Relaxed structures from a DFT study of Be on In's site at the In core of the 90° Shockley partial in InP (F-43m)

They can include metastable forms and reference structures, such as a clean host or a free molecule. Learned potentials proposed many of the starting structures, and made any amorphous part.

The defect in the dipole's cell (BeIn287P288, charge +1), relaxed in r2SCAN:
576
Lattice="20.4103 -20.5032 0.021 22.9027 20.5032 -0.0398 0 0 16.707" pbc="T T T"
P 11.417 -10.667 0.019
P 21.132 -7.263 0.011
P 28.301 -7.272 0.008
In 23.544 -6.407 0.007
In 30.699 -6.432 0.03
In 8.962 -6.348 0.006
P 30.778 -3.866 0.015
P 37.693 -3.923 -0.001
P 23.687 -3.843 0.009
In 18.905 -2.991 0.004
In 26.096 -2.966 -0.002
P 19.349 -0.454 0.015
P 36.886 2.942 -0.012
P 22.074 2.99 0.002
P 15.026 3.12 0.018
In 17.396 3.924 0.022
In 24.494 3.866 -0.005
P 24.603 6.421 0
P 31.886 6.358 0.039
P 17.449 6.46 0.021
In 12.656 7.263 -0.006
In 19.842 7.295 0.006
In 27.024 7.269 0.002
In 34.31 7.252 -0.009
P 12.649 9.799 -0.003
P 19.844 9.843 0.01
P 27.058 9.831 -0.007
In 15.042 10.635 0.042
In 22.24 10.702 -0.006
In 29.477 10.691 0.003
P 22.184 13.259 -0.015
P 29.451 13.258 -0.021
In 17.391 14.032 0
In 24.589 14.111 -0.024
In 31.87 3.779 0.114
P 15.005 13.182 0.094
In 33.181 -3.084 0.291
In 14.55 0.625 0.284
P 33.933 -0.612 0.901
In 12.044 0.611 1.494
P 36.008 -0.623 1.738
P 12.732 -3.691 1.914
In 12.661 -6.275 2.022
P 30.046 -0.5 2.012
In 25.375 0.442 2.002
In 40.877 0.457 2.015
P 11.436 3.052 2.032
In 6.766 3.896 2.019
In 9.075 7.269 2.025
In 23.227 17.519 2.039
P 22.882 20.07 1.997
P 17.64 -17.497 2.078
In 20.055 -16.646 2.075
P 19.921 -14.091 2.084
P 27.092 -14.065 2.059
In 15.032 -13.251 2.092
In 22.331 -13.246 2.079
P 15.03 -10.668 2.087
P 22.287 -10.688 2.087
P 29.453 -10.691 2.078
In 31.857 -9.895 2.098
In 10.214 -9.761 2.109
In 17.459 -9.811 2.094
In 24.69 -9.836 2.084
P 31.843 -7.359 2.1
P 24.718 -7.278 2.092
P 10.229 -7.173 2.092
P 17.501 -7.24 2.101
In 19.933 -6.402 2.099
In 27.116 -6.428 2.092
P 27.22 -3.869 2.085
P 5.233 -3.811 2.091
P 20.078 -3.838 2.108
In 36.512 -3.136 2.102
In 22.51 -2.973 2.091
In 29.616 -3.041 2.099
In 7.656 -2.911 2.114
In 15.258 -2.927 2.075
P 22.927 -0.43 2.076
In 4.842 0.429 2.078
In 18.285 0.433 2.14
P 4.409 2.97 2.052
P 18.516 2.987 2.103
P 25.707 2.988 2.072
In 35.552 3.725 2.076
In 28.164 3.822 2.077
In 20.909 3.86 2.098
In 13.795 3.955 2.076
P 35.513 6.322 2.065
P 21.01 6.415 2.095
P 28.244 6.39 2.083
P 13.848 6.486 2.096
In 30.678 7.239 2.13
In 16.25 7.276 2.11
In 23.411 7.284 2.09
P 16.248 9.819 2.125
P 23.439 9.843 2.084
P 30.706 9.822 2.091
In 18.639 10.671 2.1
In 25.85 10.702 2.08
P 18.586 13.223 2.097
P 25.815 13.264 2.066
In 20.972 14.094 2.075
In 28.231 14.13 2.068
P 20.84 16.65 2.053
In 34.222 -6.535 2.228
P 7.313 -0.364 2.155
P 15.921 -0.448 2.162
P 33.038 2.884 2.251
P 34.164 -3.996 2.413
In 32.351 0.417 2.652
P 12.312 -0.424 3.86
P 39.584 -0.427 4.034
In 28.823 0.425 4.044
In 37.099 0.435 3.984
In 11.627 -2.888 4.09
P 3.565 -0.444 4.114
P 26.435 -0.446 4.141
In 1.156 0.436 4.117
P 14.932 2.97 4.136
P 36.862 2.978 4.144
P 7.884 3.1 4.128
In 39.302 3.853 4.121
In 10.263 3.957 4.115
P 10.261 6.493 4.126
P 24.439 16.652 4.13
In 19.637 17.534 4.127
P 21.238 -17.518 4.166
In 23.638 -16.663 4.164
P 16.279 -14.087 4.177
P 23.515 -14.11 4.17
In 25.908 -13.256 4.167
In 18.704 -13.238 4.172
P 11.42 -10.677 4.188
P 18.673 -10.675 4.178
P 25.857 -10.705 4.175
In 28.253 -9.878 4.169
In 13.829 -9.752 4.17
In 21.092 -9.832 4.178
P 21.13 -7.271 4.183
P 28.247 -7.336 4.179
P 13.846 -7.164 4.15
In 30.656 -6.591 4.193
In 16.298 -6.356 4.193
In 23.541 -6.415 4.18
In 9.025 -6.245 4.182
P 30.637 -4.069 4.171
P 23.673 -3.855 4.179
P 37.703 -3.896 4.203
P 16.411 -3.79 4.211
P 9.059 -3.64 4.177
In 3.941 -2.99 4.165
In 18.881 -2.963 4.195
In 26.081 -2.995 4.172
In 14.702 0.398 4.226
In 21.776 0.436 4.201
P 29.357 2.944 4.187
P 22.085 2.985 4.182
In 17.316 3.839 4.179
In 24.505 3.855 4.165
P 17.412 6.395 4.192
P 24.616 6.417 4.171
P 31.881 6.352 4.241
In 34.312 7.239 4.159
In 12.657 7.297 4.181
In 19.808 7.255 4.181
In 27.036 7.278 4.168
P 12.643 9.834 4.184
P 19.829 9.81 4.182
P 27.078 9.847 4.163
In 15.051 10.623 4.22
In 22.225 10.681 4.172
In 29.5 10.728 4.17
P 22.174 13.238 4.162
P 29.505 13.31 4.15
In 17.393 14.051 4.19
In 24.576 14.096 4.151
P 19.339 -0.43 4.277
In 8.382 0.584 4.328
In 31.853 3.773 4.332
P 15.026 13.161 4.27
In 32.922 -3.122 4.492
P 32.249 -0.633 5.131
In 10.846 0.602 5.656
P 30.17 -0.634 5.954
P 36.13 -0.495 6.129
In 40.829 0.442 6.13
P 5.192 -3.856 6.245
In 29.579 -3.13 6.246
In 7.602 -2.94 6.232
P 6.988 -0.451 6.226
P 4.387 2.977 6.241
P 11.434 3.048 6.17
In 6.758 3.881 6.242
In 13.819 3.866 6.222
In 28.129 3.851 6.249
P 13.84 6.418 6.25
P 35.562 6.41 6.249
In 9.065 7.286 6.224
P 25.796 13.237 6.237
In 20.969 14.097 6.245
In 28.21 14.095 6.231
P 20.829 16.656 6.218
In 23.216 17.524 6.211
P 22.861 20.077 6.161
P 17.611 -17.508 6.254
In 20.033 -16.657 6.256
P 19.91 -14.099 6.264
P 27.089 -14.074 6.27
In 22.322 -13.255 6.264
In 15.072 -13.201 6.267
P 22.281 -10.695 6.269
P 29.45 -10.675 6.266
P 15.041 -10.628 6.265
In 31.851 -9.868 6.293
In 10.214 -9.772 6.274
In 17.473 -9.802 6.268
In 24.684 -9.846 6.269
P 24.706 -7.29 6.272
P 31.843 -7.33 6.305
P 10.225 -7.186 6.266
P 17.512 -7.239 6.273
In 27.109 -6.464 6.275
In 19.942 -6.403 6.273
In 12.657 -6.291 6.269
P 27.186 -3.907 6.27
P 20.082 -3.845 6.277
P 12.716 -3.706 6.283
In 22.513 -2.985 6.273
In 36.506 -3.043 6.275
In 15.214 -2.904 6.319
P 22.938 -0.445 6.283
In 4.626 0.42 6.253
In 18.065 0.436 6.34
In 25.349 0.454 6.259
P 18.476 2.974 6.274
P 25.688 2.998 6.263
In 20.886 3.839 6.263
In 35.647 3.849 6.274
P 20.997 6.398 6.267
P 28.232 6.41 6.264
In 16.232 7.253 6.279
In 23.402 7.264 6.257
In 30.664 7.262 6.305
P 16.241 9.8 6.305
P 23.43 9.824 6.258
P 30.699 9.834 6.265
In 18.634 10.653 6.27
In 25.842 10.677 6.251
P 18.59 13.203 6.268
In 34.234 -6.522 6.372
P 33.226 2.943 6.429
P 34.189 -3.979 6.488
P 15.586 -0.362 6.489
In 33.849 0.467 6.818
P 10.603 -0.388 8.053
In 29.125 0.432 8.197
In 37.368 0.408 8.165
P 21.234 -17.519 8.348
P 8.85 -3.82 8.333
In 3.941 -2.994 8.332
In 11.254 -2.865 8.271
P 26.636 -0.44 8.27
P 39.758 -0.446 8.267
In 1.107 0.428 8.33
In 8.187 0.378 8.29
In 21.746 0.437 8.347
P 36.885 2.941 8.342
P 7.944 2.954 8.294
P 29.393 2.973 8.314
P 14.98 3.08 8.34
In 10.282 3.908 8.252
In 24.486 3.86 8.349
In 39.299 3.862 8.317
P 10.256 6.449 8.303
In 12.652 7.268 8.324
In 34.311 7.252 8.341
P 12.647 9.805 8.344
P 27.05 9.82 8.345
In 22.23 10.689 8.345
P 22.172 13.246 8.335
P 29.435 13.238 8.327
In 24.576 14.097 8.323
P 24.436 16.653 8.3
In 19.639 17.5 8.316
In 23.635 -16.663 8.354
P 16.282 -14.081 8.356
P 23.522 -14.105 8.355
In 18.705 -13.234 8.355
In 25.915 -13.234 8.362
P 11.417 -10.667 8.368
P 18.673 -10.671 8.357
P 25.882 -10.68 8.361
In 13.83 -9.761 8.365
In 21.091 -9.826 8.357
In 28.282 -9.838 8.364
P 21.133 -7.264 8.362
P 28.303 -7.28 8.366
P 13.858 -7.176 8.365
In 8.945 -6.375 8.352
In 16.31 -6.378 8.367
In 23.545 -6.409 8.361
In 30.699 -6.435 8.385
P 30.779 -3.868 8.369
P 37.692 -3.922 8.352
P 16.436 -3.817 8.385
P 23.689 -3.846 8.359
In 18.898 -2.991 8.375
In 26.097 -2.969 8.351
P 3.528 -0.452 8.371
P 19.326 -0.452 8.369
P 22.065 2.984 8.356
In 17.363 3.89 8.362
P 17.433 6.434 8.367
P 24.597 6.415 8.352
P 31.887 6.358 8.389
In 19.827 7.277 8.356
In 27.019 7.26 8.355
P 19.835 9.828 8.361
In 15.041 10.638 8.389
In 29.47 10.676 8.356
P 15.004 13.185 8.446
In 17.391 14.033 8.351
In 31.871 3.779 8.465
In 33.182 -3.085 8.645
In 14.44 0.593 8.651
P 33.936 -0.613 9.253
In 11.934 0.621 10.011
P 36.01 -0.625 10.092
P 17.633 -17.501 10.435
In 20.046 -16.646 10.438
P 19.917 -14.092 10.441
P 27.108 -14.12 10.435
In 15.031 -13.255 10.446
In 22.325 -13.245 10.44
P 15.031 -10.672 10.445
P 22.287 -10.688 10.442
P 29.455 -10.712 10.447
In 17.461 -9.82 10.448
In 24.689 -9.834 10.445
P 24.72 -7.277 10.447
P 10.22 -7.182 10.442
In 27.119 -6.43 10.447
In 12.63 -6.211 10.424
P 5.176 -3.852 10.432
P 27.223 -3.871 10.437
P 12.647 -3.59 10.39
In 7.592 -2.985 10.435
In 22.519 -2.975 10.443
P 30.049 -0.502 10.364
P 22.933 -0.433 10.425
In 4.758 0.419 10.439
In 25.38 0.44 10.353
In 40.859 0.453 10.384
P 4.428 2.968 10.414
P 25.707 2.986 10.423
P 11.437 3.113 10.354
In 35.55 3.724 10.43
In 6.819 3.828 10.396
In 28.164 3.819 10.429
In 20.898 3.854 10.448
In 13.785 4.007 10.355
P 35.51 6.321 10.418
P 20.999 6.409 10.448
P 28.243 6.386 10.436
P 13.845 6.523 10.44
In 9.082 7.243 10.411
In 16.254 7.289 10.448
In 23.402 7.274 10.441
P 23.426 9.832 10.437
P 30.704 9.814 10.444
In 18.639 10.674 10.45
In 25.837 10.683 10.431
P 18.584 13.224 10.449
P 25.79 13.242 10.417
In 20.97 14.091 10.428
In 28.205 14.095 10.414
P 20.835 16.647 10.406
In 23.222 17.513 10.392
P 22.857 20.062 10.386
In 31.856 -9.904 10.452
In 10.215 -9.769 10.459
P 31.842 -7.365 10.455
P 17.509 -7.25 10.457
In 19.939 -6.409 10.453
P 20.089 -3.845 10.462
In 36.512 -3.139 10.456
In 15.209 -2.956 10.469
In 29.619 -3.043 10.453
P 15.86 -0.454 10.521
P 7.198 -0.445 10.471
In 18.274 0.431 10.491
P 18.494 2.986 10.457
In 30.678 7.234 10.482
P 16.247 9.828 10.474
In 34.221 -6.538 10.582
P 33.038 2.884 10.604
P 34.163 -3.999 10.767
In 32.353 0.416 11.005
In 37.092 0.432 12.342
P 39.574 -0.432 12.402
In 28.827 0.425 12.396
P 21.247 -17.519 12.522
In 23.649 -16.666 12.519
P 16.277 -14.095 12.528
P 23.517 -14.113 12.526
In 25.915 -13.27 12.521
In 18.7 -13.243 12.527
P 11.417 -10.677 12.543
P 18.675 -10.682 12.531
P 25.86 -10.717 12.53
In 28.254 -9.883 12.529
In 13.825 -9.752 12.521
In 21.091 -9.835 12.531
P 21.137 -7.274 12.535
P 28.248 -7.341 12.536
P 13.846 -7.16 12.502
In 30.657 -6.596 12.548
In 16.304 -6.373 12.545
In 23.544 -6.412 12.532
In 8.976 -6.332 12.533
P 30.637 -4.072 12.526
P 23.681 -3.854 12.53
P 8.918 -3.76 12.521
In 3.933 -3.004 12.522
In 18.896 -2.973 12.546
In 26.087 -2.992 12.523
In 11.333 -2.769 12.5
P 3.566 -0.458 12.505
P 26.441 -0.445 12.491
P 11.096 -0.198 12.457
In 1.156 0.434 12.493
In 8.508 0.446 12.478
In 21.787 0.435 12.546
P 29.358 2.944 12.54
P 8 2.975 12.486
P 22.082 2.984 12.53
P 36.857 2.975 12.499
P 14.918 3.141 12.493
In 39.297 3.847 12.477
In 10.358 3.883 12.516
In 17.36 3.9 12.538
In 24.504 3.85 12.515
P 10.277 6.428 12.508
P 17.416 6.439 12.546
P 24.609 6.41 12.523
In 34.311 7.238 12.513
In 12.652 7.292 12.542
In 19.82 7.272 12.537
In 27.029 7.265 12.521
P 12.64 9.827 12.54
P 19.83 9.822 12.537
P 27.061 9.829 12.517
In 22.227 10.684 12.528
In 29.481 10.695 12.524
P 22.171 13.239 12.516
P 29.46 13.266 12.503
In 17.391 14.048 12.545
In 24.573 14.092 12.506
P 24.432 16.647 12.485
In 19.638 17.53 12.484
P 37.702 -3.899 12.558
P 16.426 -3.805 12.561
P 19.346 -0.436 12.616
In 15.035 0.655 12.596
P 31.881 6.351 12.595
In 15.049 10.618 12.574
P 15.024 13.157 12.624
In 31.853 3.772 12.686
In 32.923 -3.124 12.846
P 32.249 -0.635 13.485
P 30.17 -0.634 14.308
Be 11.268 0.705 14.425
P 36.125 -0.498 14.486
P 7.204 -0.424 14.526
In 40.832 0.441 14.492
P 22.867 20.075 14.531
P 17.613 -17.51 14.607
In 20.035 -16.659 14.608
P 19.908 -14.101 14.617
P 27.11 -14.111 14.605
In 22.318 -13.255 14.614
In 15.072 -13.211 14.617
P 22.279 -10.695 14.622
P 29.454 -10.69 14.621
P 15.046 -10.641 14.605
In 10.215 -9.774 14.634
In 17.477 -9.811 14.619
In 24.68 -9.841 14.614
P 24.705 -7.286 14.624
P 10.22 -7.188 14.622
P 17.523 -7.25 14.62
In 27.107 -6.457 14.625
In 19.95 -6.408 14.622
In 12.643 -6.261 14.594
P 20.097 -3.85 14.624
P 27.186 -3.902 14.624
P 5.186 -3.848 14.611
P 12.677 -3.661 14.553
In 29.579 -3.129 14.599
In 7.597 -2.961 14.603
In 22.525 -2.984 14.623
In 36.505 -3.045 14.63
In 15.194 -2.921 14.634
P 22.947 -0.444 14.629
In 4.776 0.423 14.558
In 25.356 0.456 14.609
P 11.451 2.839 14.566
P 4.43 2.97 14.578
P 18.483 2.99 14.628
P 25.689 2.999 14.615
In 6.817 3.835 14.572
In 20.899 3.846 14.617
In 35.643 3.848 14.629
In 28.131 3.851 14.603
P 13.822 6.407 14.616
P 21.002 6.405 14.622
P 28.233 6.41 14.618
P 35.559 6.408 14.604
In 16.221 7.246 14.647
In 9.078 7.269 14.586
In 23.408 7.269 14.612
P 23.432 9.828 14.613
P 30.699 9.833 14.621
In 18.63 10.651 14.627
In 25.844 10.681 14.607
P 18.59 13.202 14.623
P 25.798 13.242 14.594
In 20.969 14.097 14.602
In 28.212 14.098 14.592
P 20.834 16.657 14.575
In 23.223 17.524 14.572
In 31.853 -9.875 14.652
P 31.842 -7.336 14.661
In 34.233 -6.526 14.727
In 18.124 0.446 14.694
In 13.78 3.856 14.658
In 30.665 7.261 14.661
P 16.235 9.795 14.661
P 34.188 -3.983 14.843
P 15.598 -0.363 14.807
P 33.223 2.942 14.785
In 33.845 0.466 15.174
P 10.714 -0.332 16.24
In 37.365 0.409 16.518
In 11.283 -2.834 16.573
P 26.634 -0.437 16.626
P 39.754 -0.447 16.621
In 29.123 0.433 16.552
In 10.332 3.866 16.622
P 21.248 -17.521 16.69
In 23.65 -16.668 16.687
P 16.282 -14.081 16.709
P 23.525 -14.109 16.697
In 18.705 -13.233 16.709
In 25.913 -13.229 16.678
P 18.673 -10.671 16.713
P 25.88 -10.675 16.698
In 13.835 -9.776 16.697
In 21.09 -9.825 16.71
In 28.278 -9.827 16.705
P 13.871 -7.198 16.663
In 16.316 -6.379 16.703
P 8.877 -3.785 16.701
P 16.446 -3.817 16.692
In 3.965 -2.976 16.705
P 3.635 -0.425 16.683
In 1.181 0.43 16.662
In 8.309 0.435 16.654
In 21.762 0.442 16.694
P 7.961 2.986 16.669
P 29.392 2.974 16.669
In 39.301 3.861 16.67
P 10.272 6.415 16.654
P 24.457 16.67 16.661
In 19.639 17.499 16.671
